Relaxed structures: Imma Zn2SnO4(100) [spinel (110)] on F-43m AlSb(110)

1 cell of Zn2SnO4(100) on 2 of AlSb(110), with [010] along [001]; the film is strained by +0.7% and −1.1% in the plane and +0.1% along its normal. The learned potential PET-MAD placed the film on the substrate, for up to three pairs of terminations. DFT then relaxed up to 6 Å on each side of the interface, with the rest of the substrate held and the rest of the film rigid, and the same atoms of each slab alone.

The strained slab of Imma Zn2SnO4(100) [spinel (110)] alone (64 O, 16 Sn and 32 Zn atoms), relaxed in r2SCAN+rVV10:
112
Lattice="0 6.1652 0 -8.7189 0 0 0 0 38.4" pbc="T T F"
O -0.481 4.623 6.803
O -4.112 3.854 7.086
Sn -2.307 4.366 7.508
Zn -7.892 3.809 7.691
O -2.253 5.978 8.679
Zn -4.232 2.9 8.779
O -2.176 2.882 8.809
O -6.686 3.049 8.812
O -7.011 6.049 8.874
Zn -0.395 6.154 9.027
O -4.671 1.529 10.117
Sn -6.706 1.452 10.18
O -4.623 4.431 10.24
Zn -3.498 6.069 10.184
O -8.706 4.603 10.337
Sn -6.642 4.579 10.29
O -0.012 1.402 10.353
Zn -1.121 3.013 10.372
O -6.648 2.979 11.636
O -6.661 6.121 11.675
Zn -4.532 2.995 11.762
Zn -0.091 6.085 11.826
O -2.387 3.002 11.894
O -2.314 6.091 11.859
O -0.29 1.361 13.267
Sn -2.333 1.464 13.266
O -4.374 1.565 13.264
Zn -7.923 2.997 13.267
O -4.376 4.445 13.267
Sn -2.333 4.547 13.266
O -0.29 4.646 13.264
Zn -5.463 6.095 13.266
O -2.347 3.003 14.675
O -2.319 6.089 14.676
Zn -4.513 3.004 14.764
Zn -0.153 6.087 14.764
O -6.679 3.007 14.853
O -6.706 6.087 14.853
O -0.017 1.362 16.263
Sn -6.693 1.464 16.262
O -4.649 1.564 16.261
Zn -1.103 3.013 16.263
O -4.65 4.444 16.264
Sn -6.692 4.546 16.263
O -0.015 4.648 16.261
Zn -3.563 6.08 16.263
O -6.679 3.007 17.672
O -6.706 6.086 17.671
Zn -4.513 3.004 17.76
O -2.346 3.004 17.849
O -2.319 6.09 17.849
Zn -0.153 6.087 17.76
O -0.29 1.361 19.26
Sn -2.333 1.464 19.259
O -4.374 1.565 19.257
Zn -7.923 2.997 19.259
O -4.376 4.445 19.259
Sn -2.333 4.547 19.259
O -0.29 4.646 19.257
Zn -5.463 6.095 19.259
O -2.347 3.003 20.668
O -2.319 6.089 20.669
O -6.679 3.007 20.846
Zn -4.513 3.004 20.756
O -6.706 6.087 20.846
Zn -0.153 6.087 20.757
O -0.017 1.362 22.256
Sn -6.693 1.464 22.255
O -4.649 1.564 22.254
Zn -1.103 3.013 22.255
O -4.65 4.444 22.256
Sn -6.692 4.546 22.255
O -0.015 4.648 22.253
Zn -3.563 6.08 22.256
O -6.679 3.007 23.665
O -6.706 6.086 23.664
Zn -4.513 3.004 23.753
O -2.346 3.004 23.842
O -2.319 6.09 23.842
Zn -0.153 6.087 23.753
O -4.374 1.565 25.25
O -0.29 4.646 25.25
O -0.29 1.361 25.253
Sn -2.333 1.464 25.252
Zn -7.923 2.997 25.252
O -4.376 4.445 25.252
Sn -2.333 4.547 25.252
Zn -5.463 6.095 25.252
O -2.283 6.084 26.627
Zn -4.558 3.007 26.706
O -2.35 3.01 26.658
O -6.714 3.047 26.837
Zn -0.137 6.07 26.754
O -6.73 6.063 26.877
Sn -6.741 1.499 28.211
O -4.673 1.525 28.186
O -4.648 4.485 28.19
Zn -3.548 6.098 28.157
O -0.043 1.352 28.265
Zn -1.15 3.001 28.325
Sn -6.676 4.535 28.343
O -8.712 4.628 28.391
Zn -4.278 3.063 29.531
O -6.392 2.957 29.643
O -2.471 5.989 29.706
Zn -0.414 6.011 29.741
O -6.724 6.138 29.709
O -2.392 2.939 29.82
Zn -5.544 0.789 30.826
Sn -2.352 1.326 30.987
O -0.549 0.804 31.437
O -4.213 1.692 31.6

The interface (22 Al, 64 O, 22 Sb, 16 Sn and 32 Zn atoms), relaxed in r2SCAN+rVV10:
156
Lattice="0 6.1652 0 -8.7189 0 0 0 0 61.44" pbc="T T F"
Sb -6.543 1.735 6.776
Sb -2.184 1.735 6.776
Al -4.366 0.486 7.586
Al -0.007 0.486 7.586
Al -6.537 3.056 9.104
Al -2.177 3.056 9.104
Sb -8.717 4.606 9.242
Sb -4.357 4.606 9.242
Al -4.36 0.02 11.402
Al -0.001 0.02 11.402
Sb -6.538 1.57 11.357
Sb -2.178 1.57 11.357
Al -6.539 3.083 13.559
Al -2.18 3.083 13.559
Sb -4.359 4.624 13.559
Sb 0 4.624 13.559
Al -4.359 0 15.739
Al 0 0 15.739
Sb -6.539 1.541 15.739
Sb -2.18 1.541 15.739
Al -6.539 3.083 17.918
Al -2.18 3.083 17.918
Sb -4.359 4.624 17.918
Sb 0 4.624 17.918
Al -4.359 0 20.098
Al 0 0 20.098
Sb -6.539 1.541 20.098
Sb -2.18 1.541 20.098
Al -6.539 3.083 22.278
Al -2.18 3.083 22.278
Sb -4.359 4.624 22.278
Sb 0 4.624 22.278
Al -0.014 0.024 24.427
Sb -6.513 1.529 24.44
Sb -2.217 1.527 24.45
Al -4.354 6.105 24.522
Sb -0.054 4.488 26.5
Al -6.478 3.133 26.575
Al -2.236 2.953 26.706
Sb -4.305 4.656 26.813
Al -0.223 0.293 28.177
Sb -6.631 1.426 28.587
Al -4.274 0.137 29.015
Sb -2.127 1.755 29.089
Zn -6.61 2.692 30.747
O -4.458 5.799 30.717
O -4.529 2.682 30.84
O -6.474 4.113 32.106
Sn -4.328 4.236 32.085
Sn -4.356 1.161 32.175
O -6.453 1.271 32.237
O -2.337 4.316 32.238
O -2.369 1.056 32.319
Zn -1.479 2.683 32.495
Zn -7.259 5.767 32.559
O -4.481 5.743 33.521
O -4.428 2.719 33.613
Zn -2.179 5.745 33.613
Zn -6.498 2.698 33.734
O -8.717 2.684 33.798
O -0.02 5.761 33.806
O -2.065 1.038 35.207
Sn -0.034 1.143 35.212
O -6.71 1.229 35.208
Zn -3.183 2.681 35.172
O -6.712 4.136 35.185
Sn -0.036 4.219 35.217
O -2.066 4.326 35.193
Zn -5.58 5.764 35.201
O -0.011 2.679 36.606
O -0.038 5.765 36.605
Zn -6.564 2.682 36.694
Zn -2.204 5.764 36.694
O -4.397 2.682 36.784
O -4.37 5.761 36.783
O -2.34 1.04 38.191
Sn -4.384 1.139 38.193
O -6.427 1.241 38.193
Zn -1.254 2.689 38.194
O -6.425 4.121 38.191
Sn -4.384 4.222 38.193
O -2.341 4.325 38.194
Zn -7.514 5.756 38.193
O -4.397 2.683 39.602
O -4.37 5.762 39.603
Zn -6.563 2.682 39.691
Zn -2.204 5.764 39.691
O -0.011 2.679 39.78
O -0.037 5.764 39.78
O -2.066 1.038 41.187
Sn -0.024 1.14 41.19
O -6.7 1.242 41.191
Zn -3.154 2.674 41.19
O -6.7 4.122 41.188
Sn -0.025 4.222 41.189
O -2.068 4.324 41.19
Zn -5.614 5.772 41.19
O -0.011 2.679 42.599
O -0.038 5.765 42.598
Zn -6.564 2.682 42.687
Zn -2.204 5.764 42.687
O -4.397 2.682 42.776
O -4.37 5.761 42.776
O -2.34 1.04 44.184
Sn -4.384 1.139 44.186
O -6.427 1.241 44.186
Zn -1.254 2.689 44.186
O -6.425 4.121 44.184
Sn -4.384 4.222 44.186
O -2.341 4.325 44.187
Zn -7.514 5.756 44.186
O -4.397 2.683 45.594
O -4.37 5.762 45.595
Zn -6.563 2.682 45.683
Zn -2.204 5.764 45.684
O -0.011 2.679 45.773
O -0.037 5.764 45.773
O -2.066 1.038 47.18
Sn -0.024 1.14 47.182
O -6.7 1.242 47.183
Zn -3.154 2.674 47.182
O -6.7 4.122 47.18
Sn -0.025 4.222 47.182
O -2.068 4.324 47.182
Zn -5.614 5.772 47.183
O -0.011 2.679 48.592
O -0.038 5.765 48.591
Zn -6.564 2.682 48.68
Zn -2.204 5.764 48.68
O -4.397 2.682 48.769
O -4.37 5.761 48.769
Sn -4.395 1.137 50.159
O -2.342 1.053 50.178
O -6.433 1.234 50.177
Zn -1.192 2.679 50.209
O -6.433 4.127 50.177
Sn -4.394 4.223 50.16
O -2.341 4.308 50.18
Zn -7.569 5.762 50.242
O -4.398 2.68 51.562
O -4.341 5.763 51.56
Zn -2.095 5.763 51.617
Zn -6.585 2.678 51.766
O -0.075 2.678 51.83
O -0.063 5.761 51.875
Zn -2.957 2.68 52.836
Zn -5.88 5.76 52.759
O -6.669 1.216 53.132
O -6.669 4.14 53.131
O -2.186 1.025 53.215
O -2.184 4.333 53.216
Sn -8.664 1.178 53.356
Sn -8.665 4.179 53.357
Zn -2.136 5.763 54.454
O -0.203 2.679 54.603
O -0.233 5.761 54.648

The strained slab of Imma Zn2SnO4(100) [spinel (110)] alone (64 O, 16 Sn and 32 Zn atoms), relaxed in r2SCAN+rVV10:
112
Lattice="0 6.1652 0 -8.7189 0 0 0 0 38.4" pbc="T T F"
O -4.591 2.658 7.242
O -4.559 5.74 7.283
Zn -6.514 2.658 7.417
Sn -4.313 1.078 8.533
Sn -4.313 4.237 8.533
O -6.536 1.233 8.674
O -6.536 4.082 8.674
O -2.32 1.04 8.755
O -2.32 4.275 8.757
Zn -7.297 5.74 9.072
Zn -1.529 2.657 9.166
O -4.421 2.658 10.019
O -4.443 5.74 10.055
Zn -2.223 5.741 10.119
O -8.697 2.659 10.335
Zn -6.451 2.658 10.27
O -0.036 5.741 10.332
O -2.069 1.025 11.704
Sn -0.032 1.119 11.732
O -6.702 1.203 11.708
Zn -3.217 2.658 11.65
O -6.703 4.114 11.709
Sn -0.032 4.199 11.732
O -2.069 4.292 11.707
Zn -5.55 5.741 11.685
O -0.01 2.657 13.12
O -0.037 5.743 13.118
Zn -6.563 2.659 13.208
Zn -2.203 5.742 13.207
O -4.396 2.66 13.297
O -4.369 5.739 13.297
O -2.339 1.018 14.705
Sn -4.383 1.117 14.706
O -6.426 1.219 14.707
Zn -1.253 2.667 14.707
O -6.424 4.099 14.704
Sn -4.383 4.2 14.706
O -2.34 4.303 14.707
Zn -7.513 5.734 14.706
O -4.396 2.661 16.115
O -4.369 5.74 16.116
Zn -6.562 2.659 16.204
Zn -2.203 5.742 16.204
O -0.01 2.656 16.293
O -0.036 5.742 16.293
O -2.065 1.016 17.701
Sn -0.023 1.117 17.703
O -6.7 1.22 17.704
Zn -3.153 2.651 17.703
O -6.699 4.1 17.701
Sn -0.024 4.2 17.703
O -2.067 4.301 17.703
Zn -5.613 5.75 17.703
O -0.01 2.657 19.112
O -0.037 5.743 19.111
Zn -6.563 2.659 19.2
Zn -2.203 5.742 19.2
O -4.396 2.66 19.29
O -4.369 5.739 19.29
O -2.339 1.018 20.697
Sn -4.383 1.117 20.699
O -6.426 1.219 20.699
Zn -1.253 2.667 20.7
O -6.424 4.099 20.697
Sn -4.383 4.2 20.699
O -2.34 4.303 20.7
Zn -7.513 5.734 20.699
O -4.396 2.661 22.108
O -4.369 5.74 22.109
Zn -6.562 2.659 22.197
Zn -2.203 5.742 22.197
O -0.01 2.656 22.286
O -0.036 5.742 22.286
O -2.065 1.016 23.693
Sn -0.023 1.117 23.695
O -6.7 1.22 23.697
Zn -3.153 2.651 23.695
O -6.699 4.1 23.694
Sn -0.024 4.2 23.695
O -2.067 4.301 23.696
Zn -5.613 5.75 23.696
O -0.01 2.657 25.105
O -0.037 5.743 25.104
Zn -6.563 2.659 25.193
Zn -2.203 5.742 25.193
O -4.396 2.66 25.282
O -4.369 5.739 25.282
O -2.342 1.031 26.691
Sn -4.394 1.115 26.672
O -6.432 1.211 26.69
Zn -1.192 2.657 26.722
O -6.432 4.104 26.69
Sn -4.393 4.201 26.673
O -2.341 4.285 26.694
Zn -7.568 5.74 26.755
O -4.397 2.658 28.075
O -4.34 5.741 28.074
Zn -2.094 5.741 28.13
Zn -6.584 2.656 28.279
O -0.074 2.656 28.344
O -0.062 5.739 28.389
Zn -2.956 2.658 29.349
Zn -5.879 5.738 29.273
O -6.668 1.193 29.645
O -6.669 4.117 29.644
O -2.185 1.003 29.728
O -2.184 4.311 29.73
Sn -8.663 1.156 29.87
Sn -8.664 4.157 29.87
Zn -2.135 5.74 30.967
O -0.202 2.656 31.116
O -0.232 5.739 31.161
